Relaxed structures from a DFT study of SF6 adsorbed on fluorinated β-Ga2O3(010), with 2.9 terminal F and 8.7 bridging F per nm²

They can include metastable forms and reference structures, such as a clean host or a free molecule. Learned potentials proposed many of the starting structures, and made any amorphous part.

A slab (F38Ga48O56S), relaxed in r2SCAN+rVV10 with the first 48 atoms held:
143
Lattice="11.595 0 0 -2.9132 11.8541 0 0 0 31" pbc="T T F"
F 0.421 1.846 5.002
F 6.207 1.847 5.006
F 2.45 10.017 5.001
F 8.243 10.016 5
F 1.438 5.93 5.186
F 7.235 5.929 5.186
F 4.337 5.929 5.371
F 10.134 5.93 5.371
Ga 0.072 5.023 6.224
Ga 5.868 5.022 6.224
Ga 2.802 6.839 6.224
Ga 8.6 6.838 6.224
F 1.545 0.019 6.572
F 7.342 0.02 6.572
Ga 1.179 1.976 6.566
Ga 6.975 1.976 6.567
O 1.456 3.825 6.609
F 4.438 3.794 6.647
O 7.253 3.825 6.608
F 10.237 3.793 6.646
O 1.418 8.035 6.608
O 7.216 8.034 6.609
F -1.565 8.067 6.646
F 4.232 8.066 6.645
Ga 1.692 9.885 6.566
Ga 7.489 9.884 6.566
F 1.327 11.842 6.574
F 7.125 11.844 6.573
O 0.003 5.939 7.832
O 2.871 5.923 7.832
O 5.801 5.938 7.832
O 8.669 5.922 7.832
O 2.711 2.022 7.922
O 8.508 2.022 7.923
Ga 2.882 4.02 7.894
Ga 8.68 4.019 7.893
Ga -0.009 7.841 7.893
Ga 5.79 7.84 7.894
O 0.161 9.838 7.921
O 5.959 9.839 7.92
Ga 4.268 1.071 8.055
Ga 10.066 1.071 8.054
O 0.104 1.823 8.086
O 5.9 1.823 8.087
O 2.77 10.037 8.085
O 8.567 10.038 8.085
Ga -1.396 10.79 8.053
Ga 4.402 10.79 8.053
Ga -0.033 4.849 9.321
Ga 5.765 4.851 9.325
Ga 2.908 7.008 9.326
Ga 8.704 7.01 9.323
O 4.159 3.973 9.375
O 9.957 3.969 9.373
O -1.286 7.89 9.373
O 4.514 7.888 9.373
O 1.539 3.849 9.471
O 7.337 3.849 9.472
O 1.334 8.011 9.471
O 7.133 8.012 9.469
O 4.264 0.061 9.588
O 10.062 0.062 9.588
Ga 1.342 1.858 9.562
Ga 7.139 1.858 9.562
Ga 1.532 10.002 9.56
Ga 7.329 10.003 9.561
O -1.391 11.799 9.588
O 4.406 11.8 9.588
Ga 2.989 4.078 10.893
Ga 8.786 4.077 10.891
O 0.063 5.87 10.863
O 5.867 5.871 10.868
O 2.806 5.989 10.87
O 8.609 5.989 10.866
Ga -0.115 7.783 10.89
Ga 5.685 7.784 10.893
O 2.792 2.086 10.984
O 8.587 2.086 10.985
O 0.081 9.775 10.983
O 5.879 9.778 10.982
Ga 4.363 1.084 11.129
Ga 10.159 1.081 11.132
O 0.17 1.96 11.08
O 5.969 1.963 11.08
O 2.7 9.9 11.077
O 8.5 9.897 11.078
Ga -1.491 10.777 11.13
Ga 4.306 10.778 11.13
O 4.229 4.116 12.371
O 10.023 4.104 12.369
Ga 0.06 4.856 12.393
Ga 5.858 4.873 12.409
Ga 2.82 6.999 12.409
Ga 8.611 7.006 12.397
O -1.348 7.748 12.371
O 4.45 7.747 12.361
O 1.615 3.903 12.53
O 7.41 3.911 12.542
O 1.261 7.95 12.535
O 7.051 7.951 12.524
O 1.458 0.013 12.622
O 7.257 0.011 12.622
Ga 1.447 1.913 12.56
Ga 7.244 1.913 12.561
Ga 7.218 9.942 12.558
Ga 1.422 9.95 12.555
O 7.209 11.844 12.621
O 1.409 11.852 12.621
F -0.112 2.135 13.814
O 2.872 2.108 13.85
F 5.687 2.137 13.81
O 8.673 2.104 13.845
F 2.97 9.734 13.794
F 8.783 9.721 13.799
O -0.005 9.754 13.841
Ga 3.149 3.955 13.886
Ga 8.941 3.954 13.884
F 0.083 5.933 13.874
F 2.765 5.899 13.876
F 8.593 5.914 13.87
F 5.887 5.958 13.897
Ga -0.255 7.9 13.879
Ga 5.513 7.907 13.9
O 5.793 9.75 13.851
Ga 4.257 0.91 14.229
Ga 10.052 0.904 14.228
Ga -1.387 10.948 14.227
Ga 4.405 10.945 14.227
F 5.789 0.003 15.086
F 8.671 11.85 15.085
F 2.89 0.002 15.269
F 8.686 -0.001 15.27
F 4.5 7.786 15.325
F 3.919 4.09 15.447
F 9.64 4.102 15.476
F -0.946 7.749 15.473
F 7.396 7.837 15.511
F 8.62 9.223 16.769
F 6.417 9.282 16.915
S 7.506 8.162 17.096
F 8.589 7.051 17.22
F 6.383 7.113 17.373
F 7.618 8.492 18.621

A slab (F38Ga48O56S), relaxed in r2SCAN+rVV10 with the first 48 atoms held:
143
Lattice="11.595 0 0 -2.9132 11.8541 0 0 0 31" pbc="T T F"
F 0.421 1.846 5.002
F 6.207 1.847 5.006
F 2.45 10.017 5.001
F 8.243 10.016 5
F 1.438 5.93 5.186
F 7.235 5.929 5.186
F 4.337 5.929 5.371
F 10.134 5.93 5.371
Ga 0.072 5.023 6.224
Ga 5.868 5.022 6.224
Ga 2.802 6.839 6.224
Ga 8.6 6.838 6.224
F 1.545 0.019 6.572
F 7.342 0.02 6.572
Ga 1.179 1.976 6.566
Ga 6.975 1.976 6.567
O 1.456 3.825 6.609
F 4.438 3.794 6.647
O 7.253 3.825 6.608
F 10.237 3.793 6.646
O 1.418 8.035 6.608
O 7.216 8.034 6.609
F -1.565 8.067 6.646
F 4.232 8.066 6.645
Ga 1.692 9.885 6.566
Ga 7.489 9.884 6.566
F 1.327 11.842 6.574
F 7.125 11.844 6.573
O 0.003 5.939 7.832
O 2.871 5.923 7.832
O 5.801 5.938 7.832
O 8.669 5.922 7.832
O 2.711 2.022 7.922
O 8.508 2.022 7.923
Ga 2.882 4.02 7.894
Ga 8.68 4.019 7.893
Ga -0.009 7.841 7.893
Ga 5.79 7.84 7.894
O 0.161 9.838 7.921
O 5.959 9.839 7.92
Ga 4.268 1.071 8.055
Ga 10.066 1.071 8.054
O 0.104 1.823 8.086
O 5.9 1.823 8.087
O 2.77 10.037 8.085
O 8.567 10.038 8.085
Ga -1.396 10.79 8.053
Ga 4.402 10.79 8.053
Ga -0.033 4.849 9.321
Ga 5.765 4.851 9.325
Ga 2.908 7.008 9.327
Ga 8.704 7.009 9.323
O 4.159 3.973 9.375
O 9.957 3.969 9.374
O -1.285 7.89 9.374
O 4.514 7.887 9.373
O 1.539 3.848 9.471
O 7.337 3.849 9.472
O 1.335 8.011 9.471
O 7.133 8.012 9.469
O 4.264 0.061 9.588
O 10.062 0.062 9.589
Ga 1.342 1.858 9.562
Ga 7.139 1.858 9.562
Ga 1.532 10.002 9.56
Ga 7.329 10.003 9.561
O -1.391 11.799 9.588
O 4.406 11.8 9.588
Ga 2.989 4.078 10.894
Ga 8.787 4.077 10.892
O 0.063 5.87 10.864
O 5.868 5.87 10.868
O 2.806 5.989 10.871
O 8.61 5.989 10.866
Ga -0.115 7.783 10.89
Ga 5.685 7.784 10.893
O 2.792 2.086 10.984
O 8.587 2.086 10.986
O 0.082 9.775 10.983
O 5.879 9.778 10.982
Ga 4.363 1.084 11.129
Ga 10.159 1.081 11.132
O 0.17 1.96 11.08
O 5.969 1.962 11.081
O 2.7 9.9 11.077
O 8.5 9.897 11.079
Ga -1.491 10.777 11.13
Ga 4.306 10.778 11.13
O 4.229 4.116 12.372
O 10.024 4.103 12.369
Ga 0.06 4.856 12.394
Ga 5.859 4.873 12.41
Ga 2.821 6.999 12.41
Ga 8.611 7.006 12.398
O -1.347 7.748 12.371
O 4.451 7.746 12.361
O 1.616 3.903 12.53
O 7.41 3.911 12.542
O 1.261 7.949 12.536
O 7.052 7.951 12.525
O 1.458 0.013 12.622
O 7.257 0.011 12.623
Ga 1.447 1.913 12.56
Ga 7.244 1.913 12.561
Ga 7.218 9.941 12.559
Ga 1.422 9.95 12.556
O 7.209 11.844 12.622
O 1.41 11.852 12.621
F -0.112 2.135 13.814
O 2.873 2.108 13.85
F 5.687 2.137 13.81
O 8.673 2.104 13.845
F 2.97 9.734 13.795
F 8.784 9.721 13.8
O -0.005 9.754 13.841
Ga 3.15 3.955 13.887
Ga 8.941 3.954 13.885
F 0.083 5.933 13.875
F 2.764 5.898 13.877
F 8.594 5.913 13.869
F 5.888 5.957 13.897
Ga -0.255 7.9 13.88
Ga 5.513 7.906 13.902
O 5.793 9.75 13.852
Ga 4.257 0.91 14.23
Ga 10.052 0.904 14.228
Ga -1.387 10.948 14.227
Ga 4.405 10.944 14.228
F 5.788 0.003 15.087
F 8.67 11.85 15.086
F 2.889 0.002 15.27
F 8.686 -0.001 15.271
F 4.495 7.786 15.323
F 3.922 4.089 15.447
F 9.64 4.103 15.477
F -0.952 7.75 15.471
F 7.385 7.837 15.504
F 8.609 9.217 16.767
F 6.406 9.269 16.921
S 7.499 8.15 17.091
F 8.586 7.042 17.205
F 6.38 7.096 17.364
F 7.614 8.47 18.618

A slab (F38Ga48O56S), relaxed in r2SCAN+rVV10 with the first 48 atoms held:
143
Lattice="11.595 0 0 -2.9132 11.8541 0 0 0 31" pbc="T T F"
F 0.421 1.846 5.002
F 6.207 1.847 5.006
F 2.45 10.017 5.001
F 8.243 10.016 5
F 1.438 5.93 5.186
F 7.235 5.929 5.186
F 4.337 5.929 5.371
F 10.134 5.93 5.371
Ga 0.072 5.023 6.224
Ga 5.868 5.022 6.224
Ga 2.802 6.839 6.224
Ga 8.6 6.838 6.224
F 1.545 0.019 6.572
F 7.342 0.02 6.572
Ga 1.179 1.976 6.566
Ga 6.975 1.976 6.567
O 1.456 3.825 6.609
F 4.438 3.794 6.647
O 7.253 3.825 6.608
F 10.237 3.793 6.646
O 1.418 8.035 6.608
O 7.216 8.034 6.609
F -1.565 8.067 6.646
F 4.232 8.066 6.645
Ga 1.692 9.885 6.566
Ga 7.489 9.884 6.566
F 1.327 11.842 6.574
F 7.125 11.844 6.573
O 0.003 5.939 7.832
O 2.871 5.923 7.832
O 5.801 5.938 7.832
O 8.669 5.922 7.832
O 2.711 2.022 7.922
O 8.508 2.022 7.923
Ga 2.882 4.02 7.894
Ga 8.68 4.019 7.893
Ga -0.009 7.841 7.893
Ga 5.79 7.84 7.894
O 0.161 9.838 7.921
O 5.959 9.839 7.92
Ga 4.268 1.071 8.055
Ga 10.066 1.071 8.054
O 0.104 1.823 8.086
O 5.9 1.823 8.087
O 2.77 10.037 8.085
O 8.567 10.038 8.085
Ga -1.396 10.79 8.053
Ga 4.402 10.79 8.053
Ga -0.034 4.853 9.327
Ga 5.764 4.851 9.323
Ga 2.907 7.011 9.322
Ga 8.704 7.009 9.325
O 4.159 3.971 9.374
O 9.955 3.973 9.373
O -1.285 7.888 9.375
O 4.513 7.891 9.373
O 7.336 3.849 9.47
O 1.539 3.85 9.471
O 1.335 8.012 9.471
O 7.131 8.012 9.471
O 4.265 0.061 9.589
O 10.063 0.061 9.588
Ga 1.343 1.858 9.559
Ga 7.139 1.858 9.562
Ga 1.534 10.002 9.562
Ga 7.33 10.003 9.561
O -1.39 11.799 9.587
O 4.407 11.799 9.588
Ga 2.988 4.078 10.891
Ga 8.783 4.077 10.893
O 0.068 5.871 10.872
O 5.859 5.872 10.866
O 2.811 5.99 10.864
O 8.601 5.991 10.868
Ga -0.114 7.782 10.893
Ga 5.682 7.784 10.892
O 2.793 2.085 10.982
O 8.589 2.082 10.984
O 0.083 9.774 10.984
O 5.882 9.775 10.986
Ga 4.365 1.083 11.131
Ga 10.163 1.083 11.13
O 0.174 1.96 11.076
O 5.969 1.963 11.081
O 2.705 9.901 11.081
O 8.5 9.898 11.08
Ga -1.488 10.775 11.128
Ga 4.31 10.781 11.132
O 4.223 4.112 12.371
O 10.017 4.114 12.36
Ga 0.052 4.86 12.412
Ga 5.859 4.854 12.397
Ga 2.814 7.002 12.396
Ga 8.611 6.989 12.409
O -1.355 7.746 12.371
O 4.444 7.759 12.369
O 1.614 3.911 12.536
O 7.418 3.91 12.524
O 1.26 7.957 12.531
O 7.059 7.95 12.541
O 1.465 0.007 12.62
O 7.26 0.018 12.623
Ga 1.452 1.909 12.554
Ga 7.251 1.921 12.561
Ga 1.428 9.946 12.561
Ga 7.226 9.948 12.561
O 1.416 11.847 12.622
O 7.211 11.85 12.623
F -0.094 2.123 13.791
O 2.878 2.105 13.839
F 5.685 2.141 13.807
F 2.987 9.727 13.816
F 8.782 9.723 13.81
O 5.797 9.758 13.845
O 8.675 2.112 13.856
Ga 3.131 3.957 13.879
Ga 8.958 3.955 13.904
F 2.796 5.924 13.878
F 8.59 5.906 13.898
F 0.115 5.965 13.875
F 5.876 5.951 13.867
Ga -0.277 7.906 13.886
Ga 5.527 7.91 13.882
O 0.002 9.752 13.852
Ga 4.26 0.911 14.227
Ga 10.064 0.917 14.228
Ga -1.383 10.95 14.229
Ga 4.417 10.958 14.229
F -0.002 0.003 15.087
F 5.797 0.012 15.088
F 2.897 0.005 15.27
F 8.696 0.008 15.272
F 10.015 4.065 15.3
F -1.055 7.768 15.444
F 7.129 4.043 15.461
F 3.836 4.094 15.47
F 4.826 7.761 15.475
F 5.933 5.334 16.839
F 8.137 5.353 16.98
F 5.931 3.135 17.112
S 7.029 4.255 17.076
F 8.135 3.154 17.255
F 6.931 4.44 18.625

A slab (F38Ga48O56S), relaxed in r2SCAN+rVV10 with the first 48 atoms held:
143
Lattice="11.595 0 0 -2.9132 11.8541 0 0 0 31" pbc="T T F"
F 0.421 1.846 5.002
F 6.207 1.847 5.006
F 2.45 10.017 5.001
F 8.243 10.016 5
F 1.438 5.93 5.186
F 7.235 5.929 5.186
F 4.337 5.929 5.371
F 10.134 5.93 5.371
Ga 0.072 5.023 6.224
Ga 5.868 5.022 6.224
Ga 2.802 6.839 6.224
Ga 8.6 6.838 6.224
F 1.545 0.019 6.572
F 7.342 0.02 6.572
Ga 1.179 1.976 6.566
Ga 6.975 1.976 6.567
O 1.456 3.825 6.609
F 4.438 3.794 6.647
O 7.253 3.825 6.608
F 10.237 3.793 6.646
O 1.418 8.035 6.608
O 7.216 8.034 6.609
F -1.565 8.067 6.646
F 4.232 8.066 6.645
Ga 1.692 9.885 6.566
Ga 7.489 9.884 6.566
F 1.327 11.842 6.574
F 7.125 11.844 6.573
O 0.003 5.939 7.832
O 2.871 5.923 7.832
O 5.801 5.938 7.832
O 8.669 5.922 7.832
O 2.711 2.022 7.922
O 8.508 2.022 7.923
Ga 2.882 4.02 7.894
Ga 8.68 4.019 7.893
Ga -0.009 7.841 7.893
Ga 5.79 7.84 7.894
O 0.161 9.838 7.921
O 5.959 9.839 7.92
Ga 4.268 1.071 8.055
Ga 10.066 1.071 8.054
O 0.104 1.823 8.086
O 5.9 1.823 8.087
O 2.77 10.037 8.085
O 8.567 10.038 8.085
Ga -1.396 10.79 8.053
Ga 4.402 10.79 8.053
Ga -0.034 4.853 9.327
Ga 5.765 4.851 9.323
Ga 2.907 7.012 9.321
Ga 8.704 7.009 9.325
O 4.159 3.971 9.374
O 9.955 3.973 9.373
O -1.285 7.888 9.375
O 4.513 7.891 9.373
O 7.336 3.849 9.47
O 1.539 3.85 9.471
O 1.335 8.013 9.47
O 7.132 8.012 9.471
O 4.265 0.061 9.589
O 10.063 0.061 9.588
Ga 1.343 1.858 9.56
Ga 7.14 1.858 9.562
Ga 1.533 10.003 9.562
Ga 7.33 10.003 9.562
O -1.39 11.799 9.587
O 4.407 11.799 9.588
Ga 2.988 4.078 10.891
Ga 8.784 4.077 10.893
O 0.068 5.872 10.871
O 5.859 5.872 10.866
O 2.811 5.991 10.864
O 8.601 5.991 10.868
Ga -0.115 7.783 10.894
Ga 5.682 7.784 10.892
O 2.793 2.086 10.983
O 8.59 2.083 10.983
O 0.082 9.774 10.984
O 5.882 9.775 10.985
Ga 4.365 1.083 11.131
Ga 10.163 1.083 11.13
O 0.174 1.96 11.077
O 5.969 1.964 11.079
O 2.704 9.9 11.081
O 8.5 9.898 11.08
Ga -1.489 10.777 11.129
Ga 4.31 10.78 11.132
O 4.222 4.113 12.371
O 10.018 4.115 12.361
Ga 0.053 4.862 12.41
Ga 5.858 4.855 12.398
Ga 2.813 7.005 12.395
Ga 8.61 6.988 12.41
O -1.355 7.745 12.372
O 4.445 7.758 12.369
O 1.613 3.912 12.536
O 7.417 3.91 12.524
O 7.059 7.95 12.542
O 1.259 7.958 12.53
O 1.465 0.008 12.621
O 7.26 0.017 12.622
Ga 1.452 1.91 12.556
Ga 7.251 1.92 12.559
Ga 1.427 9.947 12.56
Ga 7.225 9.947 12.561
O 1.416 11.848 12.622
O 7.212 11.85 12.623
F -0.096 2.126 13.795
O 2.879 2.107 13.841
F 5.685 2.14 13.801
F 2.986 9.726 13.815
F 8.782 9.723 13.81
O 5.796 9.757 13.845
O 8.676 2.111 13.852
Ga 3.129 3.961 13.88
Ga 8.956 3.955 13.901
F 2.791 5.928 13.875
F 5.875 5.948 13.87
F 8.582 5.904 13.897
F 0.11 5.963 13.877
Ga -0.276 7.906 13.887
Ga 5.527 7.907 13.885
O 0.002 9.753 13.85
Ga 4.261 0.912 14.227
Ga 10.064 0.917 14.228
Ga -1.383 10.951 14.229
Ga 4.417 10.957 14.229
F -0.001 0.003 15.087
F 5.799 0.011 15.086
F 2.898 0.005 15.27
F 8.697 0.007 15.271
F 9.976 4.076 15.321
F -1.048 7.772 15.447
F 7.083 4.03 15.501
F 3.825 4.111 15.472
F 4.829 7.759 15.477
F 5.865 2.658 16.78
F 8.069 2.611 16.929
S 6.975 3.728 17.092
F 5.886 4.836 17.2
F 8.092 4.787 17.352
F 6.864 3.422 18.622
